Relaxed structures: Pa-3 MgTe2(100) on R-3m BaSiF6(10-10)

1 cell of MgTe2(100) on 1 of BaSiF6(10-10), with [001] along [0001]; the film is strained by +1.2% and −1.5% in the plane and +0.2% along its normal. The learned potential PET-MAD placed the film on the substrate, for up to three pairs of terminations. DFT then relaxed up to 6 Å on each side of the interface, with the rest of the substrate held and the rest of the film rigid, and the same atoms of each slab alone.

The interface (9 Ba, 54 F, 14 Mg, 9 Si and 28 Te atoms), relaxed in r2SCAN+rVV10:
114
Lattice="6.9385 0 0 0 7.1311 0 0 0 57.6" pbc="T T F"
F 4.619 7.128 7.025
F 6.694 1.175 7.683
F 6.703 5.965 7.684
Si 5.69 0.002 8.319
Ba 2.178 0.002 8.5
F 4.68 1.203 9.046
F 4.688 5.926 9.048
F 0.153 3.567 9.148
F 2.195 2.389 9.684
F 2.198 4.743 9.683
F 6.655 0.005 9.763
Si 1.205 3.567 10.428
Ba 4.721 3.567 10.464
F 2.455 0 11.185
F 0.265 2.373 11.187
F 0.264 4.763 11.185
F 2.275 3.567 11.747
F 4.457 1.182 11.863
F 4.459 5.947 11.864
Ba 6.924 0.003 12.525
Si 3.466 0 12.558
F 2.47 1.187 13.24
F 4.782 3.566 13.242
F 2.47 5.944 13.24
F 4.469 0 13.926
F 6.782 2.378 13.928
F 6.782 4.753 13.928
Ba 2.313 3.566 14.613
Si 5.782 3.566 14.613
F 0.157 0 15.301
F 4.782 2.378 15.299
F 4.782 4.753 15.299
F 2.156 1.187 15.986
F 6.782 3.566 15.984
F 2.156 5.944 15.986
Si 1.156 0 16.672
Ba 4.626 0 16.672
F 0.157 1.187 17.357
F 2.47 3.566 17.359
F 0.157 5.944 17.357
F 2.156 0 18.043
F 4.469 2.378 18.045
F 4.469 4.753 18.045
Ba 0 3.566 18.73
Si 3.469 3.566 18.73
F 4.783 0 19.418
F 2.47 2.378 19.416
F 2.47 4.753 19.416
F 6.782 1.187 20.103
F 4.469 3.566 20.102
F 6.782 5.944 20.103
Ba 2.325 0.003 20.775
Si 5.787 7.129 20.79
F 4.8 1.181 21.499
F 4.795 5.945 21.484
F 0.048 3.6 21.56
F 2.045 2.381 22.117
F 2.067 4.775 22.173
F 6.81 7.122 22.15
Si 1.105 3.567 22.888
Ba 4.539 3.575 22.926
F 2.707 0.075 23.475
F 0.094 2.386 23.598
F 0.124 4.74 23.643
F 2.146 3.513 24.178
F 4.652 5.994 24.319
F 4.601 1.231 24.44
Ba 0.166 0.006 24.795
Si 3.544 0 24.964
F 2.564 5.888 25.456
F 2.475 1.105 25.611
F 4.449 7.064 26.435
Te 3.874 3.677 27.481
Te 0.268 5.508 27.868
Mg 4.554 6.42 28.378
Mg 1.322 2.951 28.699
Te 5.455 2.083 29.116
Te 1.952 0.113 29.221
Te 5.43 5.708 31.156
Te 2.054 3.756 31.295
Mg 4.734 2.916 31.96
Mg 1.193 6.514 32.004
Te 3.897 0.174 32.81
Te 0.432 2.118 32.808
Te 3.894 3.74 34.742
Te 0.434 5.683 34.742
Mg 1.216 2.929 35.54
Mg 4.686 6.496 35.545
Te 1.998 0.176 36.342
Te 5.469 2.119 36.334
Te 1.999 3.74 38.269
Te 5.468 5.684 38.274
Mg 4.681 2.926 39.066
Mg 1.214 6.493 39.07
Te 3.897 0.174 39.87
Te 0.432 2.118 39.868
Te 3.894 3.74 41.802
Te 0.434 5.683 41.802
Mg 1.216 2.929 42.599
Mg 4.686 6.496 42.605
Te 1.998 0.176 43.402
Te 5.469 2.119 43.394
Te 1.999 3.74 45.329
Te 5.468 5.684 45.334
Mg 4.658 2.976 46.167
Mg 1.191 6.45 46.171
Te 3.87 0.206 46.855
Te 0.4 2.091 46.853
Te 3.968 3.747 48.985
Te 0.504 5.687 48.993
Mg 1.253 2.779 49.447
Mg 4.719 6.649 49.447
Te 2.136 0.195 50.533
Te 5.601 2.104 50.524

The strained slab of Pa-3 MgTe2(100) alone (14 Mg and 28 Te atoms), relaxed in r2SCAN+rVV10:
42
Lattice="6.9385 0 0 0 7.1311 0 0 0 36" pbc="T T F"
Te 3.716 3.741 6.499
Te 0.247 5.72 6.498
Mg 1.116 3.134 7.592
Mg 4.586 6.327 7.594
Te 1.88 0.19 8.075
Te 5.349 2.14 8.077
Te 1.976 3.79 10.2
Te 5.444 5.673 10.203
Mg 4.66 2.904 10.896
Mg 1.19 6.557 10.893
Te 3.855 0.193 11.739
Te 0.391 2.137 11.738
Te 3.853 3.76 13.671
Te 0.392 5.702 13.672
Mg 1.174 2.948 14.469
Mg 4.644 6.516 14.475
Te 1.956 0.195 15.272
Te 5.427 2.138 15.264
Te 1.957 3.76 17.198
Te 5.426 5.703 17.204
Mg 4.639 2.945 17.996
Mg 1.172 6.512 17.999
Te 3.855 0.193 18.799
Te 0.391 2.137 18.798
Te 3.853 3.76 20.731
Te 0.392 5.702 20.732
Mg 1.174 2.948 21.529
Mg 4.644 6.516 21.535
Te 1.956 0.195 22.331
Te 5.427 2.138 22.324
Te 1.957 3.76 24.258
Te 5.426 5.703 24.263
Mg 4.616 2.996 25.096
Mg 1.149 6.469 25.1
Te 3.828 0.226 25.784
Te 0.358 2.11 25.782
Te 3.926 3.766 27.915
Te 0.462 5.707 27.923
Mg 1.211 2.798 28.377
Mg 4.677 6.669 28.377
Te 2.094 0.214 29.462
Te 5.559 2.124 29.454
